Relaxed structures: amorphous Ge6S50Te44

A learned potential made each cell by melting and quenching, and DFT then relaxed it at 0 K.

A cell of the glass, with its volume free (Ge6S50Te44), relaxed in r2SCAN+rVV10:
100
Lattice="14.5063 0 0 0 14.5063 0 0 0 14.5063" pbc="T T T"
Te 0.469 9.292 0.246
S 13.996 1.82 0.346
Te 3.896 5.287 0.765
Te 12.727 10.719 0.884
S 12.216 4.802 0.988
S 1.442 5.474 1.084
S 4.257 11.291 1.074
Te 6.339 8.82 1.222
Te 9.414 11.45 1.424
S 1.719 13.436 1.372
Te 3.477 0.472 1.458
Te 7.564 1.378 1.76
Te 5.701 13.182 1.778
Te 7.659 4.301 1.942
S 11.345 14.399 1.921
S 11.231 3.384 2.15
Ge 12.702 1.655 2.181
Te 8.393 7.269 2.19
S 4.531 7.927 2.699
S 12.035 8.59 2.709
Te 2.582 11.291 2.762
S 1.386 6.181 3.01
Te 9.551 0.492 3.461
Te 10.108 9.72 3.504
S 14.005 1.661 3.992
S 4.081 9.398 4.027
Te 4.018 4.016 4.325
S 1.569 4.607 4.266
S 10.512 6.105 4.403
Te 3.835 1.358 4.476
S 12.579 5.885 4.542
S 14.103 12.719 4.687
S 7.488 4.267 4.762
Te 13.371 9.516 4.933
Te 6 12.062 5.233
Te 12.797 0.124 5.398
S 1.441 12.997 5.513
Ge 9.452 4.534 5.637
S 13.282 7.187 5.88
S 10.81 2.747 6.065
Te 7.253 14.347 6.139
Te 7.439 7.588 6.164
Te 2.826 7.689 6.224
S 11.035 12.214 6.51
S 2.541 9.933 6.922
S 14.155 4.044 7.075
S 13.989 9.994 7.345
Te 4.923 0.812 7.45
Te 8.235 10.065 7.393
S 5.852 10.909 7.354
S 10.574 8.72 7.482
Te 5.442 3.529 7.697
Te 5.288 7.078 7.682
S 9.235 5.091 7.85
Ge 11.889 10.462 7.785
S 1.584 0.814 8.038
Te 1.342 12.87 7.967
Ge 10.947 3.682 8.077
S 10.273 13.374 8.065
S 1.656 6.837 8.228
S 12.772 4.967 8.339
Te 1.588 4.435 8.451
S 11.855 13.309 9.348
Te 3.394 9.775 9.376
Te 0.053 1.675 9.624
S 10.748 2.103 9.654
S 6.691 3.807 9.693
S 8.279 10.008 9.871
S 11.787 11.321 9.889
Te 10.672 6.889 9.994
Te 7.251 0.186 10.234
Te 5.377 12.57 10.186
S 3.751 1.791 10.669
S 4.117 5.647 10.661
Te 7.309 8.085 10.94
Te 1.193 10.086 10.932
Ge 11.023 3.426 11.434
S 9.673 5.193 11.424
Te 1.374 12.893 11.359
S 13.192 3.985 11.85
S 2.813 6.707 11.78
Te 1.744 1.641 11.877
Te 5.285 3.588 11.856
Te 11.951 8.455 12.017
Te 5.052 9.694 11.983
S 9.973 13.045 12.18
Te 3.9 12.854 12.473
Te 7.26 0.967 12.81
S 6.539 5.511 13.093
S 3.899 7.778 13.143
S 11.812 13.578 13.072
S 12.942 11.916 13.153
S 10.654 2.267 13.303
Te 13.972 7.056 13.39
S 8.489 13.252 13.532
Te 8.686 9.819 13.657
Ge 12.58 3.255 13.892
S 7.997 4.395 13.932
S 3.753 3.303 14.054
Te 10.201 7.652 14.289

A cell of the glass, with its volume free (Ge6S50Te44), relaxed in r2SCAN+rVV10:
100
Lattice="14.4591 0 0 0 14.4591 0 0 0 14.4591" pbc="T T T"
S 8.857 4.407 0.065
Te 0.622 8.209 0.125
Te 7.793 11.559 0.137
Te 1.973 13.116 0.061
S 5.189 11.707 0.302
Te 3.669 3.329 0.628
S 11.486 14.268 0.846
Te 10.601 9.087 1.233
Te 5.615 1.448 1.327
Te 10.737 3.645 1.392
S 14.028 5.39 1.393
Te 5.921 5.735 1.395
S 7.772 13.914 1.543
S 7.384 7.59 2.159
Te 4.353 9.216 2.219
Te 3.805 13.872 2.402
Te 9.835 0.036 2.523
Te 14.151 3.238 2.548
S 10.966 7.016 2.529
Te 3.562 6.589 2.714
Te 13.233 12.274 2.706
Te 1.974 10.492 2.907
Te 10.248 11.154 3.241
S 2.18 0.777 3.455
Ge 8.969 6.762 3.501
S 7.801 10.814 3.648
S 8.601 4.574 3.802
S 14.06 7.676 4.023
Te 12.935 0.341 4.053
Te 3.594 2.815 4.187
Te 1.181 4.098 4.703
S 4.644 9.768 4.725
S 13.88 11.164 4.821
Te 1.698 8.449 4.9
S 7.009 1.916 5.087
Te 12.475 9.229 5.051
S 4.9 4.99 5.335
Ge 7.839 9.459 5.41
S 9.314 7.785 5.491
S 5.852 8.423 5.632
S 10.119 1.985 5.792
Ge 9.599 4.149 5.782
S 4.879 13.685 6.05
S 11.541 5.095 6.219
Ge 6.339 3.718 6.319
Te 12.41 2.693 6.517
Te 13.263 14.086 6.675
Ge 6.254 0.74 6.844
S 2.525 11.703 7.026
S 8.325 10.845 7.077
S 11.062 13.02 7.056
S 1.148 6.606 7.186
S 1.674 0.709 7.292
S 8.092 4.652 7.352
Ge 3.323 13.716 7.736
S 5.355 2.469 7.943
Te 2.502 3.026 8.078
S 0.867 11.334 8.169
S 14.432 7.846 8.321
S 11.681 11.51 8.28
S 7.81 14.388 8.258
Te 0.001 4.198 8.625
Te 3.472 5.959 8.684
S 8.605 9.608 8.698
S 10.719 7.126 9.214
Te 6.943 7.369 9.27
Te 1.272 9.415 9.62
S 10.564 1.149 9.741
S 4.221 13.873 9.698
S 11.346 5.205 9.778
S 5.634 5.269 9.753
S 13.703 2.237 9.941
Te 5.195 10.994 9.914
S 11.963 8.401 10.133
Te 12.922 12.605 10.098
Te 6.98 1.101 10.2
Te 7.913 11.527 10.457
S 9.18 2.302 10.562
S 5.362 8.652 10.578
Te 1.861 6.14 11.041
S 0.637 2.472 11.477
Te 10.899 13.819 11.472
Te 10.629 10.097 11.737
S 11.156 5.218 11.813
Te 6.553 3.971 12.13
Te 4.045 2.84 12.354
Te 7.468 13.648 12.432
S 12.834 6.194 12.517
S 0.94 11.622 12.594
S 0.39 1.083 12.85
S 3.487 6.56 12.775
Te 8.999 8.021 12.777
Te 4.392 13.205 13.023
S 7.154 9.357 13.268
Te 3.068 8.846 13.467
Te 14.329 4.549 13.58
Te 13.652 10.487 13.683
S 10.332 11.376 13.899
Te 12.323 2.208 14.133
S 7.711 2.727 14.069

A cell of the glass, with its volume free (Ge6S50Te44), relaxed in r2SCAN+rVV10:
100
Lattice="14.5747 0 0 0 14.5747 0 0 0 14.5747" pbc="T T T"
Te 1.737 1.444 0.346
Ge 6.217 10.578 0.309
Te 4.156 13.646 0.297
Ge 12.404 13.925 0.324
S 5.024 3.958 0.514
S 0.455 4.776 0.477
S 6.42 12.801 0.51
Te 8.541 5.665 0.765
Te 5.853 6.128 1.212
S 11.421 1.166 1.321
Ge 0.48 6.803 1.338
S 12.854 2.56 1.405
S 9.765 12.639 1.361
S 7.861 2.118 1.638
S 11.398 9.521 1.942
S 13.33 12.657 1.922
S 6.319 9.334 2.18
S 8.878 3.753 2.308
Te 5.607 2.538 2.434
S 2.47 7.008 2.378
Te 2.229 3.078 2.61
S 13.269 6.568 2.636
Ge 11.398 11.673 2.614
S 3.692 13.234 2.782
S 0.244 9.771 3.135
Ge 12.892 8.654 3.346
Te 7.87 10.479 3.624
Te 5.757 13.917 3.811
Te 1.566 0.672 3.981
S 10.571 5.639 4.004
Ge 1.742 8.342 4.034
S 3.385 9.846 4.433
S 11.029 11.762 4.756
S 6.341 11.774 4.912
Te 0.48 4.154 5.038
Te 9.516 13.93 5.097
S 14.355 1.826 5.234
S 7.424 5.955 5.238
Te 5.314 6.739 5.184
Te 11.057 3.556 5.264
Te 0.324 12.562 5.303
S 7.83 1.409 5.404
Te 10.143 7.533 5.376
S 12.371 8.536 5.496
S 1.351 7.081 5.75
Te 4.027 0.14 6.264
S 11.348 0.461 6.295
Te 2.463 11.026 6.314
Te 3.899 4.54 6.474
Te 13.002 5.014 7.07
S 5.234 8.413 7.102
S 8.699 9.807 7.135
S 7.236 1.182 7.35
Te 9.397 3.996 7.42
S 6.051 14.113 7.524
Te 0.706 8.956 7.777
Te 14.507 13.475 7.838
S 12.36 12.257 8.161
Te 5.715 3.757 8.325
Te 7.244 8.19 8.312
S 2.647 0.244 8.374
Te 8.885 11.792 8.484
Te 10.84 0.962 8.568
Te 2.114 2.62 8.914
S 11.2 4.681 8.91
S 14.318 2.329 9.115
Te 14.044 6.726 9.27
Te 10.913 7.63 9.337
Te 2.111 5.786 9.674
S 11.889 13.475 9.686
S 0.447 10.361 9.891
Te 5.454 5.881 10.254
S 11.283 9.812 10.317
Te 3.985 9.606 10.413
S 9.419 10.606 10.533
S 7.752 1.276 10.592
Te 1.972 13.214 10.976
S 5.961 12.623 11.066
S 1.642 9.4 11.204
Te 7.77 4.863 11.431
Te 13.749 3.269 11.468
S 10.883 6.434 11.602
S 11.707 1.758 11.705
Te 7.979 13.731 11.691
Te 4.388 14.445 11.779
Te 1.367 5.484 12.447
Te 6.729 2.508 12.452
Te 2.748 2.505 12.644
Te 4.579 8.212 12.673
S 14.197 7.277 12.784
Te 8.011 7.961 12.9
S 10.592 2.909 12.99
S 10.54 7.805 13.004
Te 0.705 12.312 13.216
S 13.866 14.351 13.277
S 7.908 10.324 13.452
Te 12.407 4.225 14.089
S 10.717 12.69 14.101
S 4.151 10.036 14.222
S 0.43 8.38 14.289

A cell of the glass, with its volume free (Ge6S50Te44), relaxed in r2SCAN+rVV10:
100
Lattice="14.5829 0 0 0 14.5829 0 0 0 14.5829" pbc="T T T"
S 5.606 11.576 0.108
Te 5.774 6.038 0.202
Te 1.959 12.971 0.169
Te 8.125 8.756 0.32
S 10.48 2.407 0.603
S 11.462 7.997 0.718
S 9.235 10.878 0.695
Te 11.289 4.708 0.84
S 5.449 9.738 0.945
S 8.288 5.349 1.009
Te 6.097 2.229 1.107
S 2.313 2.195 1.41
Te 13.824 3.571 1.385
S 12.885 11.202 1.369
Ge 11.039 10.039 1.725
Te 4.169 12.927 2.022
S 0.341 7.605 2.23
Te 2.24 5.869 2.281
S 1.346 0.455 2.46
S 3.864 2.776 2.482
Te 7.159 0.159 2.665
Te 3.996 9.968 3.032
Ge 8.187 5.489 3.191
S 10.537 13.098 3.236
Te 4.535 7.131 3.367
S 8.91 1.599 3.45
S 13.507 7.121 3.543
Te 12.847 12.443 3.567
S 2.672 14.252 3.69
S 10.61 9.505 3.844
S 7.647 7.598 3.864
S 6.494 4.224 4.005
S 7.397 11.209 3.999
Te 10.479 4.624 4.065
S 1.015 4.653 4.142
Te 0.986 9.979 4.269
Ge 9.622 11.433 4.493
Ge 7.81 2.719 5.054
S 6.385 12.484 5.243
Te 14.036 1.224 5.542
Te 2.571 3.542 5.573
Te 13.888 8.241 5.77
S 1.486 11.653 5.941
S 9.354 3.866 6.164
Te 11.957 14.045 6.189
S 6.441 1.495 6.281
Te 7.393 7.322 6.285
S 9.907 11.752 6.627
Te 8.116 14.343 6.769
Te 4.518 9.715 6.879
S 13.446 2.994 7.025
S 11.355 6.411 7.411
Te 2.848 6.806 7.432
Te 9.732 8.183 7.477
S 2.34 10.664 7.527
S 1.845 4.625 7.592
Te 6.362 11.518 7.772
S 3.275 1.007 7.861
Te 12.558 10.658 7.93
Te 1.127 14.245 8.236
S 9.484 1.201 8.31
S 12.841 13.127 8.261
Te 5.156 6.273 8.822
Te 10.984 4.561 9.069
Te 14.135 2.256 9.312
S 4.407 1.188 9.504
Te 7.965 2.531 9.536
S 13.248 4.519 9.895
Te 14.279 10.015 9.941
S 6.455 10.16 10.185
S 10.3 12.417 10.151
Te 2.828 8.985 10.37
S 3.873 2.811 10.703
S 4.357 7.243 10.944
Te 1.601 13.636 10.95
Te 7.978 6.875 11.032
Te 4.285 13.164 11.017
S 7.312 1.022 11.286
S 11.041 1.358 11.334
S 9.513 10.905 11.281
Te 10.544 5.999 11.424
S 0.52 6.934 11.415
S 7.511 11.322 11.5
Ge 11.191 13.719 11.796
S 0.476 2.559 12.171
Te 6.418 4.954 12.295
Te 4.26 10.622 12.332
S 13.249 13.209 12.258
Ge 9.181 1.075 12.516
Te 13.2 10.493 12.485
Te 1.916 5.43 12.678
Te 2.982 2.029 12.829
Te 13.62 7.651 13.21
S 9.659 13.706 13.469
S 10.167 8.079 13.696
S 2.232 10.823 13.799
Te 13.91 1.6 14.044
S 8.812 2.687 14.043
S 5.148 0.882 14.062
Te 3.159 7.395 14.2

A cell of the glass, with its volume free (Ge6S50Te44), relaxed in r2SCAN+rVV10:
100
Lattice="14.4565 0 0 0 14.4565 0 0 0 14.4565" pbc="T T T"
S 6.332 10.731 0.011
S 10.894 1.758 0.071
S 7.514 6.313 0.105
Te 13.157 8.328 0.136
S 9.112 7.528 0.229
Ge 8.53 10.681 0.359
S 5.893 14.172 0.496
Te 3.26 8.956 0.647
Te 0.482 6.257 0.806
S 9.306 12.746 0.907
Te 2.016 0.444 1.334
Te 4.966 1.682 1.674
S 8.894 8.933 1.762
Te 0.642 10.174 1.831
Te 7.492 2.988 1.926
Te 3.414 4.695 1.986
Te 12.492 11.604 1.966
Te 5.732 11.871 2.096
Te 12.719 0.338 2.549
S 10.852 4.991 2.578
S 13.509 2.681 2.726
S 12.171 6.522 2.698
Te 4.535 7.245 2.705
S 2.144 11.684 3.296
Te 8.605 5.817 3.561
S 5.413 9.838 3.626
Te 8.546 1.479 3.983
S 14.268 13.942 4.189
Te 2.067 4.169 4.399
Ge 3.487 10.554 4.638
Te 12.343 3.307 4.747
S 6.067 6.235 4.891
S 13.477 8.974 4.936
S 3.043 0.56 4.98
Te 1.507 7.006 5.041
S 11.043 11.116 4.988
Te 13.003 6.449 5.137
Te 5.155 13.797 5.064
S 9.732 7.247 5.18
Te 8.742 10.453 5.428
Te 8.182 3.541 5.871
S 2.823 8.989 6.015
Ge 13.523 0.347 6.097
S 11.31 0.094 6.172
S 12.388 10.131 6.196
S 7.92 12.577 6.18
S 14.021 2.52 6.335
S 4.205 11.952 6.257
Te 4.297 3.811 6.357
Te 6.306 7.821 6.7
Te 2.911 1.55 7.165
Te 9.041 6.385 7.349
S 0.321 13.523 7.46
Te 10.794 4.079 7.74
S 12.843 7.067 8.062
Te 6.517 2.912 8.226
Te 2.173 6.195 8.179
Ge 11.01 14.343 8.382
Te 7.664 12.652 8.628
S 8.97 0.557 8.694
S 5.536 6.44 8.675
Te 0.404 8.246 8.705
S 6.496 10.233 8.712
S 11.565 12.158 8.833
S 4.534 10.329 9.136
Te 13.004 4.977 9.271
S 6.894 5.119 9.341
S 12.484 1.182 9.485
Ge 14.064 14.082 9.499
Te 2.99 13.212 9.994
S 12.957 12.288 10.341
S 8.533 8.235 10.351
S 4.115 2.703 10.591
S 2.717 5.703 10.592
S 2.351 3.7 10.755
S 1.253 0.253 10.854
S 12.087 8.944 10.971
Te 1.68 10.87 11.009
Te 10.455 7.05 11.097
Te 9.414 3.019 11.243
S 6.832 14.41 11.212
Te 4.152 9.77 11.575
Te 14.148 8.158 11.898
S 7.295 8.854 11.909
S 10.365 13.761 11.859
S 13.287 3.466 12.258
Te 8.502 0.655 12.64
Te 6.031 6.844 12.552
Te 4.527 13.648 12.83
Te 5.04 2.609 12.965
S 9.866 10.353 13.054
S 12.412 4.865 13.407
S 4.43 4.773 13.587
Ge 10.65 12.364 13.585
Te 13.732 1.58 13.725
S 2.201 7.193 13.836
Te 10.129 3.834 13.87
S 1.71 2.151 14.144
S 12.808 12.384 14.116
Te 2.209 12.716 14.118

A cell of the glass, with its volume free (Ge6S50Te44), relaxed in r2SCAN+rVV10:
100
Lattice="14.5102 0 0 0 14.5102 0 0 0 14.5102" pbc="T T T"
Te 11.695 10.292 0.016
S 14.126 10.3 0.368
S 5.073 10.725 0.481
Te 6.438 4.342 0.682
Te 8.914 1.189 0.767
S 2.357 2.329 0.782
S 3.527 7.691 0.844
S 8.13 8.361 0.818
S 10.978 2.499 0.901
Te 10.424 6.743 1.08
S 11.207 12.373 1.105
S 13.72 4.757 1.398
S 3.246 11.28 1.38
S 12.947 6.637 1.493
S 2.399 6.187 1.663
S 12.489 1.437 1.788
S 1.719 1.176 2.355
Ge 3.113 9.275 2.402
Ge 14.279 10.464 2.587
S 7.649 11.246 2.748
Te 3.722 4.453 2.787
Te 3.631 14.246 2.922
S 0.366 12.583 2.956
Te 7.746 3.884 3.202
Ge 11.162 11.735 3.255
S 1.145 8.905 3.408
Te 14.242 3.955 3.588
S 12.59 2.077 3.693
Te 9.818 7.415 3.723
S 12.454 9.966 3.749
S 4.969 1.529 3.844
S 4.799 8.976 3.819
S 9.23 10.722 3.926
Te 6.28 12.562 4.297
Te 6.831 6.093 4.468
S 11.695 13.528 4.5
Te 10.694 5.102 4.844
S 4.478 5.343 4.873
Ge 13.914 13.25 4.869
Ge 4.617 10.712 5.237
S 0.548 0.586 5.376
S 2.603 11.504 5.548
Te 8.348 1.121 5.698
Te 13.086 6.215 5.768
Te 4.373 1.789 6.173
Te 1.745 7.692 6.442
Te 1.794 3.98 6.684
S 8.251 8.736 6.681
S 14.084 12.338 6.922
Te 6.245 14.404 7.112
S 4.956 9.858 7.32
Te 10.483 1.204 7.378
Te 13.698 3.339 7.401
S 11.879 7.551 7.517
Ge 0.566 14.322 7.497
Te 10.287 12.036 7.573
Te 2.452 10.095 7.798
Te 7.773 10.917 7.761
S 8.158 7.318 8.109
Te 6.458 3.99 8.204
S 2.667 14.271 8.236
Te 5.701 6.72 8.266
Te 10.209 3.744 8.42
Te 2.468 5.967 8.508
S 13.889 1.241 8.759
S 13.114 7.402 9.107
S 4.527 3.05 9.279
Te 13.829 9.858 9.346
S 5.232 12.233 9.607
S 3.14 8.683 10.064
S 0.002 12.526 10.08
Te 2.738 12.576 10.091
Te 6.704 14.038 10.242
Te 8.254 2.973 10.279
Te 10.788 12.18 10.27
Te 10.393 9.472 10.634
S 0.075 4.749 10.803
S 9.726 6.339 11.007
S 10.382 1.537 11.459
Te 13.012 3.057 11.533
Te 5.21 2.057 11.596
S 14.322 9.269 11.618
Te 7.896 9.7 11.75
Te 2.168 9.85 11.897
S 13.766 13.135 11.921
Te 3.734 5.881 11.956
Te 11.679 6.711 12.424
Te 7.809 6.347 12.472
S 1.872 0.441 12.623
Te 1.115 5.811 12.712
S 4.955 11.036 12.998
Te 6.865 13.027 12.978
Te 9.803 14.355 12.965
S 4.443 3.922 13.173
S 11.858 4.459 13.176
S 0.833 13.25 13.2
S 8.186 4.127 13.534
S 1.099 2.002 13.704
S 8.565 9.938 14.214
Te 5.677 0.582 14.268
